Relaxed structures from a DFT study of these cases:
- an O vacancy with added 2 H near the interface of amorphous Al2O3 on amorphous InGaZnO4
- an O vacancy near the interface of amorphous Al2O3 on amorphous InGaZnO4

They can include metastable forms and reference structures, such as a clean host or a free molecule. Learned potentials proposed many of the starting structures, and made any amorphous part.

A periodic cell (Al52Ga20H2In20O157Zn20, charge +2), relaxed in r2SCAN:
271
Lattice="11 0 0 0 11 0 0 0 25.6374" pbc="T T T"
O 7.561 9.479 0.237
O 0.268 9.899 0.246
Ga 8.296 3.761 0.358
In 2.546 3.935 0.55
O 5.657 7.137 0.612
Zn 6.993 0.264 0.745
Zn 3.556 0.531 0.714
Ga 5.662 5.269 1.134
O 8.954 5.34 1.112
In 3.547 7.495 1.109
O 1.373 7.712 1.148
In 9.403 9.08 1.069
O 5.83 3.21 1.202
In 10.939 6.133 1.188
O 3.813 5.368 1.361
O 9.082 2.656 1.618
O 3.331 9.792 1.601
O 0.393 0.958 1.745
O 3.073 2.185 1.668
Zn 10.987 2.878 1.662
Zn 1.454 9.64 1.859
O 0.923 4.468 2.182
O 5.797 0.281 2.357
O 8.756 10.622 2.434
O 9.634 7.544 2.546
Ga 5.762 2.107 2.605
O 6.379 5.556 2.885
Zn 8.434 5.831 2.978
Ga 10.336 0.298 3.086
O 4.283 7.687 3.103
Ga 2.821 2.023 3.467
Zn 8.836 2.881 3.525
O 0.373 9.73 3.498
In 4.247 9.871 3.507
O 1.038 6.712 3.718
O 7.144 2.091 3.828
O 4.57 2.688 3.918
Zn 4.96 4.703 3.998
Ga 1.318 4.872 3.991
Ga 10.723 7.981 3.988
In 7.348 10.925 4.139
O 2.888 0.358 4.176
O 1.582 3.007 4.344
O 9.357 4.558 4.255
Zn 2.861 7.116 4.305
In 6.02 7.329 4.306
O 10.078 1.467 4.476
O 6.003 9.392 4.478
O 3.181 5.184 4.598
O 7.921 6.899 4.996
Zn 1.574 10.194 5.045
O 2.936 8.841 5.138
Ga 5.703 2.443 5.521
O 6.162 4.25 5.532
O 8.753 10.059 5.453
Zn 0.12 2.947 5.663
O 10.645 8.141 5.788
O 6.563 0.905 5.948
O 0.835 4.915 5.927
In 8.285 4.995 5.962
O 5.027 6.842 6.124
In 2.775 4.095 6.443
In 9.744 0.548 6.462
O 4.134 2.38 6.617
In 8.643 8.25 6.587
Zn 0.268 6.547 6.749
O 0.795 10.767 6.731
In 3.866 8.321 6.948
O 9.718 2.632 7.017
Zn 2.733 0.951 7.102
O 1.493 2.527 7.168
Zn 5.656 5.407 7.335
O 4.116 10.427 7.327
O 9.38 6.322 7.389
O 1.729 7.698 7.609
In 6.323 10.845 7.68
O 7.417 4.428 7.778
O 7.018 8.842 7.794
Ga 0.788 9.304 7.88
O 8.417 0.423 8.123
O 4.009 4.556 8.088
In 8.073 2.556 8.487
O 6.067 1.887 8.648
Ga 4.407 2.723 8.56
O 10.093 9.066 8.624
In 0.23 3.056 8.773
Zn 8.495 5.532 9.01
O 3.3 1.199 9.143
O 4.18 8.354 9.064
O 5.946 6.145 9.219
Ga 3.849 10.251 9.24
O 1.924 9.782 9.341
O 10.896 1.17 9.617
O 9.418 3.824 9.611
Zn 2.231 7.642 9.568
In 6.301 8.173 9.646
O 5.666 10.428 9.842
O 1.712 3.904 9.941
In 9.329 10.906 9.956
Zn 1.596 0.52 10.118
Ga 9.973 7.908 10.126
Ga 4.653 5.297 10.199
O 8.308 7.077 10.218
O 4.552 3.426 10.379
O 0.482 6.946 10.368
Zn 6.095 1.314 10.567
O 8.052 1.494 10.582
O 3.188 6.419 10.727
Ga 2.872 2.976 11.121
O 9.754 9.373 11.302
In 1.251 5.355 11.532
In 9.227 2.85 11.619
O 2.182 1.384 11.7
O 3.41 9.392 11.816
O 5.43 5.935 11.928
Zn 7.509 6.25 11.906
Ga 4.236 7.539 11.908
O 5.914 8.495 11.919
O 10.981 3.718 12.133
O 5.24 1.296 12.277
O 8.164 4.527 12.371
Zn 5.037 10.375 12.358
O 2.797 4.187 12.482
O 10.142 1.157 12.797
Ga 0.977 1.28 13.063
Ga 9.811 8.894 13.084
O 8.32 7.697 13.207
Zn 4.279 4.962 13.264
Ga 2.306 9.122 13.297
O 0.576 8.255 13.401
O 3.286 7.351 13.46
Ga 5.929 2.143 13.713
O 0.709 5.577 13.671
Ga 6.71 8.424 13.703
O 7.772 2.246 13.837
Al 0.096 3.973 13.871
O 1.523 10.742 13.912
Al 7.912 4.062 14.036
O 6.278 10.174 14.028
O 5.878 4.006 14.06
O 1.053 2.582 14.339
Al 0.708 6.974 14.646
O 9.504 9.919 14.564
In 9.329 1.06 14.765
O 9.58 3.847 14.807
O 7.569 5.5 15.097
O 5.767 7.515 15.137
O 3.121 9.21 15.102
O 4.095 5.66 15.257
Al 3.688 7.481 15.271
O 5.345 1.462 15.363
Al 5.808 5.343 15.45
O 10.249 7.248 15.585
Al 1.945 10.418 15.636
Al 6.224 10.928 15.62
O 2.017 6.783 15.78
O 3.096 3.379 15.855
Al 8.713 6.492 16.048
Al 9.839 8.973 16.026
Al 1.44 2.502 16.099
Al 2.504 5.041 16.095
O 7.859 0.315 16.193
O 2.273 0.967 16.313
O 10.569 1.856 16.435
Al 4.601 2.719 16.432
O 0.756 4.251 16.384
O 8.188 8.213 16.364
O 0.48 9.648 16.401
Al 9.918 3.576 16.643
O 5.763 4.06 16.744
O 5.562 9.736 16.733
Al 6.443 8.103 16.811
O 8.129 2.861 17.146
O 9.062 5.164 17.195
O 4.083 7.659 17.282
O 6.768 6.303 17.446
Al 7.346 4.421 17.483
Al 7.955 1.21 17.71
O 2.76 10.153 17.746
Al 4.234 9.323 17.806
O 4.307 1.91 17.938
O 2.666 5.209 17.875
O 1.57 2.514 18.102
Al 1.02 9.559 18.111
Al 2.648 1.029 18.163
Al 2.849 6.871 18.319
O 10.342 3.47 18.507
Al 1.209 4.29 18.488
O 6.521 0.605 18.588
O 1.48 7.932 18.623
O 6.697 8.532 18.639
O 10.229 9.047 18.605
Al 10.911 1.766 18.681
O 9.322 0.792 18.752
O 0.866 0.172 18.874
O 0.2 5.739 18.894
Al 7.315 6.944 19.022
H 7.647 4.513 19.142
Al 9.579 5.005 19.147
O 8.978 6.76 19.337
Al 10.766 7.419 19.283
Al 5.133 1.544 19.467
O 4.586 9.379 19.647
Al 6.406 10.081 19.618
Al 9.475 10.273 19.659
O 3.362 0.934 19.912
O 3.666 6.682 19.939
O 1.894 4.223 20.296
O 6.259 6.214 20.379
O 0.419 1.899 20.485
O 6.053 2.813 20.457
O 7.948 10.048 20.468
Al 0.922 0.188 20.763
O 5.611 0.339 20.831
Al 4.756 7.88 20.764
O 9.702 4.701 20.911
O 2.058 9.775 20.863
Al 2.928 5.46 21.016
O 0.07 7.494 21.019
Al 3.733 10.532 20.953
Al 5.999 4.465 21.095
H 6.656 6.701 21.148
O 10.384 10.374 21.121
Al 1.282 3.022 21.453
O 6.269 8.448 21.536
O 4.31 4.527 21.687
Al 0.025 5.791 21.796
Al 1.62 8.201 21.804
Al 6.614 1.59 21.877
O 3.578 8.273 22.035
O 1.821 6.296 22.088
Al 7.548 9.529 22.123
O 8.257 2.314 22.295
Al 8.893 4.2 22.421
O 7.173 4.836 22.395
O 2.629 2.45 22.535
O 0.971 0.43 22.571
O 0.402 4.009 22.612
O 3.873 10.963 22.753
Al 10.562 10.232 22.914
O 6.903 0.016 22.965
Al 4.069 3.328 23
O 9.023 9.055 23.003
O 5.594 2.427 23.111
O 9.739 5.943 23.059
Al 2.438 0.833 23.333
O 0.733 8.843 23.296
O 5.02 6.385 23.508
Al 4.13 7.851 23.653
Al 6.567 5.75 23.825
Al 9.26 7.452 23.791
Al 5.314 10.787 23.794
Al 8.749 1.764 23.928
O 9.985 0.522 24.222
O 9.328 3.556 24.223
O 7.566 7.155 24.245
Al 0.124 3.929 24.335
O 5.327 9.08 24.265
O 4.045 3.453 24.74
O 2.805 7.984 24.766
O 2.154 0.507 24.993
Al 1.03 8.374 25.035
Al 5.713 2.63 25.058
O 6.683 4.577 25.149
O 5.194 0.806 25.24
O 7.5 1.944 25.19
O 0.996 5.153 25.214
O 10.256 7.646 25.241
Al 6.544 8.226 25.244
O 0.594 2.564 25.34
Al 0.446 0.729 25.529

A periodic cell (Al52Ga20H2In20O157Zn20, charge +2), relaxed in r2SCAN:
271
Lattice="11 0 0 0 11 0 0 0 25.6374" pbc="T T T"
O 7.626 9.485 0.181
O 0.284 9.905 0.25
Ga 8.301 3.768 0.381
In 2.569 3.942 0.556
Zn 3.578 0.517 0.731
O 5.719 7.171 0.661
Zn 7.078 0.244 0.811
Ga 5.694 5.281 1.133
O 9.003 5.337 1.114
In 3.587 7.507 1.105
O 1.404 7.714 1.122
In 9.438 9.064 1.066
O 5.871 3.194 1.207
In 10.982 6.13 1.181
O 3.844 5.386 1.331
O 9.09 2.652 1.62
O 3.355 9.768 1.593
O 3.08 2.178 1.659
Zn 10.992 2.882 1.655
O 0.402 0.963 1.75
Zn 1.479 9.627 1.872
O 0.961 4.453 2.16
O 5.809 0.263 2.351
O 8.763 10.621 2.416
O 9.66 7.535 2.53
Ga 5.792 2.089 2.613
O 6.407 5.532 2.888
Zn 8.461 5.82 2.992
Ga 10.347 0.289 3.094
O 4.311 7.672 3.107
Ga 2.837 2.008 3.463
Zn 8.855 2.863 3.543
O 0.378 9.715 3.487
In 4.274 9.85 3.512
O 1.058 6.694 3.673
O 7.175 2.052 3.827
O 4.588 2.662 3.916
Zn 4.996 4.679 4.017
Ga 1.339 4.854 3.981
Ga 10.743 7.956 3.983
O 2.888 0.326 4.132
In 7.379 10.909 4.176
O 1.589 2.986 4.336
O 9.373 4.541 4.262
Zn 2.881 7.091 4.294
In 6.045 7.308 4.325
O 10.088 1.447 4.489
O 6.034 9.371 4.472
O 3.202 5.16 4.575
O 7.951 6.88 5.001
Zn 1.59 10.169 5.041
O 2.951 8.815 5.129
Ga 5.693 2.41 5.545
O 6.184 4.207 5.543
O 8.79 10.052 5.481
Zn 0.116 2.944 5.666
O 10.668 8.108 5.776
O 0.849 4.906 5.899
O 6.563 0.877 5.958
In 8.298 4.972 5.98
O 5.04 6.805 6.13
In 2.78 4.066 6.423
In 9.768 0.541 6.514
O 4.114 2.337 6.603
In 8.682 8.238 6.623
O 0.827 10.746 6.728
Zn 0.287 6.523 6.761
O 9.696 2.637 7.014
In 3.873 8.286 6.95
Zn 2.717 0.923 7.112
O 1.478 2.526 7.174
O 4.125 10.387 7.32
Zn 5.652 5.387 7.381
O 9.404 6.29 7.399
O 1.747 7.668 7.609
In 6.331 10.819 7.696
O 7.419 4.434 7.802
O 7.02 8.807 7.795
Ga 0.805 9.279 7.884
O 3.996 4.517 8.063
O 8.417 0.41 8.156
In 8.063 2.554 8.51
O 6.051 1.879 8.644
Ga 4.386 2.708 8.569
O 10.096 9.019 8.571
In 0.231 3.055 8.79
Zn 8.511 5.521 9.036
O 3.304 1.165 9.116
O 4.182 8.316 9.064
Ga 3.851 10.21 9.233
O 5.928 6.111 9.268
O 1.929 9.753 9.342
O 10.916 1.118 9.512
O 9.434 3.82 9.636
Zn 2.236 7.59 9.579
In 6.297 8.147 9.657
O 5.67 10.399 9.835
O 1.688 3.894 9.996
In 9.32 10.958 10.024
Zn 1.613 0.516 10.081
Ga 9.975 7.896 10.095
O 8.303 7.074 10.225
Ga 4.671 5.279 10.301
O 4.528 3.41 10.397
O 0.47 6.914 10.364
Zn 6.074 1.298 10.567
O 8.025 1.543 10.575
O 3.181 6.388 10.762
Ga 2.864 2.994 11.185
O 9.752 9.365 11.262
In 1.192 5.316 11.58
O 2.171 1.378 11.672
In 9.195 2.882 11.671
O 3.382 9.356 11.8
Ga 4.217 7.505 11.948
O 5.42 5.922 12.002
Zn 7.519 6.284 11.958
O 5.885 8.485 11.954
O 5.186 1.24 12.256
O 10.991 3.626 12.253
O 8.117 4.538 12.375
Zn 5.001 10.336 12.358
O 2.798 4.196 12.556
O 10.075 1.062 12.684
Ga 0.896 1.264 12.965
Ga 9.779 8.941 13.053
O 8.289 7.758 13.21
Ga 2.272 9.101 13.275
Zn 4.33 4.891 13.375
O 0.525 8.274 13.398
O 3.242 7.363 13.487
O 0.57 5.601 13.621
Ga 5.891 2.06 13.703
O 7.74 2.194 13.736
Ga 6.67 8.442 13.75
O 1.488 10.733 13.838
Al 0.091 3.964 14.037
Al 7.775 4.043 14.028
O 5.855 3.885 14.078
O 6.234 10.188 14.078
O 0.932 2.42 14.354
O 9.48 9.985 14.526
Al 0.627 6.976 14.623
In 9.306 1.125 14.714
O 9.457 3.739 14.816
O 7.537 5.536 15.021
O 3.066 9.227 15.128
O 5.714 7.583 15.186
O 4.088 5.679 15.336
Al 3.632 7.496 15.289
O 5.313 1.446 15.396
O 10.18 7.265 15.577
Al 1.863 10.438 15.552
Al 5.827 5.607 15.705
O 1.952 6.777 15.744
Al 6.202 10.926 15.676
O 3.055 3.379 15.856
O 0.664 4.254 16.005
Al 9.798 9.003 15.956
Al 1.413 2.487 16.079
Al 2.416 5.035 16.058
Al 8.604 6.543 16.062
O 7.843 0.398 16.195
O 2.219 0.931 16.331
O 8.172 8.308 16.34
Al 4.604 2.768 16.414
O 0.423 9.677 16.376
O 10.544 1.899 16.558
Al 9.876 3.649 16.63
O 5.743 4.089 16.804
O 5.565 9.737 16.844
Al 6.514 8.121 16.938
O 8.136 2.988 17.204
O 6.724 6.322 17.216
O 9.083 5.286 17.266
O 3.954 7.65 17.306
Al 7.303 4.539 17.562
Al 7.936 1.321 17.69
Al 4.181 9.295 17.83
O 4.261 1.939 17.929
O 2.364 5.223 17.858
O 2.716 10.137 17.855
Al 2.634 1.032 18.142
O 1.567 2.556 18.07
Al 0.95 9.573 18.074
Al 2.695 6.871 18.29
O 10.431 3.622 18.484
O 1.277 7.884 18.539
O 6.508 0.71 18.574
Al 10.888 1.813 18.564
O 10.143 9.112 18.64
O 6.806 8.563 18.696
O 0.789 0.181 18.845
O 9.281 0.933 18.771
Al 1.198 4.23 18.769
H 7.66 4.54 19.198
Al 9.453 5.007 19.238
Al 10.652 7.484 19.303
Al 5.093 1.613 19.458
O 0.172 5.739 19.54
Al 6.418 10.166 19.544
O 8.92 6.8 19.551
Al 9.489 10.427 19.645
O 4.638 9.326 19.667
O 3.313 0.93 19.919
O 3.465 6.698 19.898
Al 7.305 7.342 19.868
O 5.968 6.202 20.218
O 0.452 1.937 20.419
O 2.012 4.11 20.38
O 7.958 10.17 20.448
O 5.962 2.875 20.487
Al 0.979 0.223 20.699
Al 4.819 7.673 20.676
O 5.586 0.362 20.795
O 9.551 4.478 20.935
O 2.099 9.764 20.865
Al 3.781 10.51 20.917
Al 5.92 4.606 21.02
Al 2.886 5.482 21.045
O 10.971 7.826 21.051
O 10.408 10.455 21.121
O 6.552 8.297 21.338
H 10.287 8.39 21.445
Al 1.353 2.904 21.519
Al 10.968 5.591 21.62
O 4.271 4.612 21.767
Al 1.724 8.247 21.839
Al 6.564 1.612 21.863
O 1.661 6.374 21.937
O 3.693 8.161 22.008
Al 7.612 9.559 22.083
O 8.207 2.268 22.316
Al 8.745 4.099 22.421
O 7.1 4.832 22.371
O 1.037 0.528 22.512
O 2.72 2.427 22.583
O 0.479 3.995 22.579
O 3.903 10.889 22.742
O 9.758 5.978 22.907
O 9.112 9.02 22.892
Al 10.644 10.332 22.91
O 6.894 10.977 22.925
Al 4.116 3.368 23.039
O 5.592 2.392 23.149
Al 2.51 0.809 23.34
O 0.812 8.94 23.287
O 5.019 6.353 23.65
Al 4.176 7.835 23.669
Al 6.589 5.746 23.817
Al 9.295 7.42 23.758
Al 5.342 10.766 23.802
Al 8.752 1.751 23.941
O 10.016 0.527 24.195
O 9.328 3.558 24.176
O 7.608 7.147 24.225
O 5.397 9.049 24.22
Al 0.135 3.927 24.299
O 2.829 8.01 24.739
O 4.082 3.455 24.778
O 2.171 0.487 24.988
Al 1.058 8.397 25.027
Al 5.721 2.582 25.085
O 5.202 0.772 25.246
O 7.519 1.911 25.203
O 6.735 4.592 25.164
O 1.012 5.14 25.191
O 10.303 7.644 25.19
Al 6.597 8.214 25.241
O 0.58 2.557 25.317
Al 0.479 0.736 25.549

A periodic cell (Al52Ga20H2In20O157Zn20, charge +2), relaxed in r2SCAN:
271
Lattice="11 0 0 0 11 0 0 0 25.6374" pbc="T T T"
O 7.597 9.47 0.235
O 0.287 9.902 0.262
Ga 8.278 3.793 0.378
In 2.566 3.938 0.536
O 5.703 7.109 0.634
Zn 6.919 0.242 0.655
Zn 3.659 0.513 0.758
O 8.962 5.369 1.089
In 3.571 7.49 1.113
O 1.385 7.699 1.13
In 9.431 9.083 1.121
O 5.914 3.233 1.203
Ga 5.678 5.263 1.169
In 10.965 6.122 1.174
O 3.825 5.373 1.353
O 3.367 9.715 1.549
O 3.095 2.199 1.631
O 9.082 2.665 1.589
Zn 10.979 2.876 1.644
O 0.43 0.973 1.755
Zn 1.505 9.613 1.865
O 5.585 0.323 2.103
O 0.935 4.447 2.162
O 9.703 7.51 2.548
Ga 5.806 2.071 2.583
O 8.859 10.545 2.57
O 6.418 5.542 2.913
Zn 8.472 5.808 2.987
Ga 10.443 0.291 3.15
O 4.38 7.686 3.102
Ga 2.884 1.998 3.434
In 4.381 9.869 3.432
Zn 8.845 2.81 3.526
O 0.462 9.699 3.511
O 1.147 6.688 3.68
O 7.18 1.921 3.786
O 4.631 2.654 3.905
Ga 1.367 4.837 3.967
Ga 10.821 7.932 3.979
O 2.955 0.3 4.065
Zn 5.037 4.68 4.068
O 9.317 4.508 4.238
O 1.655 2.961 4.344
Zn 2.962 7.093 4.315
In 6.118 7.355 4.32
O 6.198 9.432 4.321
In 7.631 10.918 4.391
O 10.079 1.467 4.488
O 3.228 5.152 4.58
O 8.001 6.906 5.038
Zn 1.702 10.138 5.02
O 3.085 8.813 5.154
Ga 5.704 2.347 5.545
Zn 0.088 2.818 5.629
O 6.218 4.139 5.559
O 10.75 8.063 5.77
O 8.94 10.124 5.797
O 0.811 4.824 5.851
In 8.3 4.972 5.972
O 6.651 0.888 6.055
O 5.126 6.78 6.115
In 2.755 3.976 6.351
O 4.098 2.256 6.56
Zn 0.338 6.455 6.724
In 8.775 8.21 6.698
O 0.996 10.674 6.75
In 9.944 0.444 7.035
In 3.976 8.248 6.978
Zn 2.741 0.847 7.109
O 9.702 2.569 7.103
O 1.46 2.475 7.165
Zn 5.65 5.336 7.385
O 9.462 6.231 7.389
O 4.216 10.342 7.383
O 1.855 7.551 7.592
O 7.442 4.447 7.813
O 7.024 8.776 7.806
Ga 0.911 9.149 7.829
In 6.38 10.809 7.793
O 3.965 4.469 7.993
O 10.184 8.898 8.44
O 8.372 0.381 8.472
In 8.029 2.57 8.541
Ga 4.336 2.687 8.521
O 6.01 1.895 8.625
In 0.231 3.065 8.771
Zn 8.557 5.532 9.025
O 3.285 1.144 9.1
O 4.224 8.268 9.108
O 10.876 1.003 9.257
O 5.92 6.057 9.284
O 1.955 9.69 9.339
Ga 3.861 10.159 9.279
Zn 2.254 7.514 9.577
O 9.465 3.852 9.668
In 6.329 8.099 9.653
Zn 1.577 0.499 9.969
O 1.647 3.888 10.034
Ga 9.998 7.938 10.044
O 5.633 10.421 9.956
O 8.323 7.087 10.207
In 9.307 0.229 10.435
O 4.499 3.386 10.382
Ga 4.688 5.251 10.352
O 0.465 6.908 10.374
Zn 5.956 1.437 10.553
O 7.884 1.797 10.663
O 3.177 6.342 10.794
Ga 2.85 2.992 11.201
O 9.746 9.369 11.231
O 2.084 1.381 11.587
In 1.181 5.308 11.61
In 9.121 3.087 11.707
O 3.423 9.335 11.777
O 5.415 5.89 12.031
Zn 7.502 6.385 11.966
Ga 4.226 7.486 11.953
O 5.924 8.427 11.957
Zn 5.09 10.329 12.207
O 5.139 1.258 12.263
O 10.989 3.566 12.341
O 10.023 1.004 12.374
O 8.136 4.7 12.52
O 2.794 4.164 12.609
Ga 0.807 1.28 12.867
Ga 9.803 8.947 13.023
O 8.304 7.803 13.234
Ga 2.297 9.138 13.24
O 0.555 8.296 13.348
Zn 4.335 4.904 13.451
O 3.268 7.357 13.496
O 0.471 5.612 13.597
Ga 5.941 2.064 13.653
O 7.804 2.247 13.729
Ga 6.675 8.472 13.764
O 1.461 10.771 13.768
O 6.29 10.241 14.022
O 5.856 3.855 14.104
Al 10.996 3.989 14.121
Al 7.707 4.133 14.132
O 0.513 2.226 14.417
O 9.508 10.06 14.47
Al 0.636 7.003 14.571
In 9.362 1.188 14.72
O 9.356 3.826 14.936
O 3.014 9.256 15.084
O 7.452 5.61 15.164
O 5.71 7.679 15.221
O 5.316 1.48 15.337
Al 3.633 7.534 15.298
O 4.136 5.712 15.414
O 10.185 7.331 15.496
Al 1.81 10.47 15.497
Al 6.205 10.984 15.616
O 2.986 3.371 15.749
O 1.95 6.774 15.69
O 0.669 4.248 15.916
Al 9.785 9.048 15.898
Al 2.411 5.048 16.036
Al 5.838 5.67 15.969
Al 1.303 2.497 16.086
Al 8.683 6.532 16.078
O 7.849 0.427 16.177
O 2.129 0.961 16.293
Al 4.514 2.744 16.331
O 8.194 8.316 16.355
O 0.383 9.729 16.362
O 10.427 1.963 16.663
Al 9.742 3.7 16.736
O 5.511 9.837 16.764
O 5.597 4.092 16.911
Al 6.493 8.303 16.864
O 9.257 5.375 17.277
O 3.905 7.74 17.286
O 6.579 6.531 17.423
O 8.011 2.942 17.487
Al 7.931 1.2 17.751
O 4.229 1.869 17.83
O 2.345 5.264 17.832
Al 4.176 9.388 17.819
O 2.683 10.178 17.809
O 1.549 2.599 18.047
Al 2.582 1.042 18.116
Al 0.925 9.626 18.065
Al 6.748 3.896 18.21
Al 2.684 6.923 18.28
O 10.428 3.652 18.522
O 1.256 7.926 18.512
O 6.476 0.633 18.604
Al 10.856 1.843 18.596
O 6.756 8.671 18.683
O 10.156 9.177 18.669
O 0.813 0.244 18.841
O 9.28 0.905 18.833
Al 1.195 4.266 18.768
Al 9.488 5.106 19.148
Al 7.194 6.991 19.067
H 7.609 4.92 19.151
Al 10.633 7.53 19.273
Al 5.075 1.637 19.387
O 8.914 6.866 19.369
O 0.197 5.786 19.546
O 5.889 3.344 19.741
O 4.569 9.471 19.654
Al 9.448 10.409 19.714
Al 6.385 10.124 19.75
O 3.33 0.975 19.896
O 3.487 6.761 19.877
O 6.001 6.413 20.272
O 0.437 1.971 20.433
O 2.024 4.138 20.362
O 7.957 10.229 20.566
Al 0.933 0.257 20.712
Al 4.827 7.816 20.713
O 2.03 9.786 20.84
O 5.665 0.68 20.852
O 9.486 4.572 20.867
Al 5.905 4.765 20.942
Al 3.677 10.54 20.903
Al 2.884 5.538 21.006
O 10.899 7.803 21.058
O 10.402 10.466 21.158
Al 1.351 2.953 21.509
H 10.208 8.351 21.468
O 6.154 8.792 21.459
Al 10.932 5.653 21.573
O 4.279 4.625 21.684
Al 1.687 8.258 21.841
O 1.634 6.384 21.912
O 3.582 8.178 22.017
Al 6.686 1.467 22.086
Al 7.569 9.543 22.149
O 8.264 2.272 22.329
O 7.082 4.841 22.308
Al 8.764 4.174 22.398
O 1.041 0.546 22.526
O 0.42 4.018 22.543
O 2.713 2.474 22.582
O 3.877 10.908 22.697
O 9.721 5.968 22.907
O 9.089 9.005 22.915
Al 10.643 10.339 22.935
O 5.641 2.517 23.041
Al 4.127 3.419 22.992
O 6.899 10.957 23.063
O 0.788 8.939 23.296
Al 2.511 0.855 23.353
O 5.001 6.363 23.55
Al 4.126 7.824 23.656
Al 6.56 5.744 23.773
Al 9.268 7.412 23.775
Al 5.271 10.706 23.789
Al 8.827 1.807 23.98
O 10.034 0.533 24.219
O 9.335 3.596 24.184
O 7.564 7.157 24.2
Al 0.141 3.941 24.281
O 5.315 9.034 24.31
O 4.099 3.506 24.733
O 2.789 7.95 24.74
O 2.208 0.492 25.001
Al 5.749 2.676 25.033
Al 1.037 8.382 25.039
O 5.171 0.852 25.114
O 6.713 4.561 25.092
O 7.514 1.929 25.164
O 1.014 5.146 25.181
O 10.275 7.646 25.204
O 0.592 2.56 25.293
Al 6.572 8.199 25.264
Al 0.516 0.732 25.564
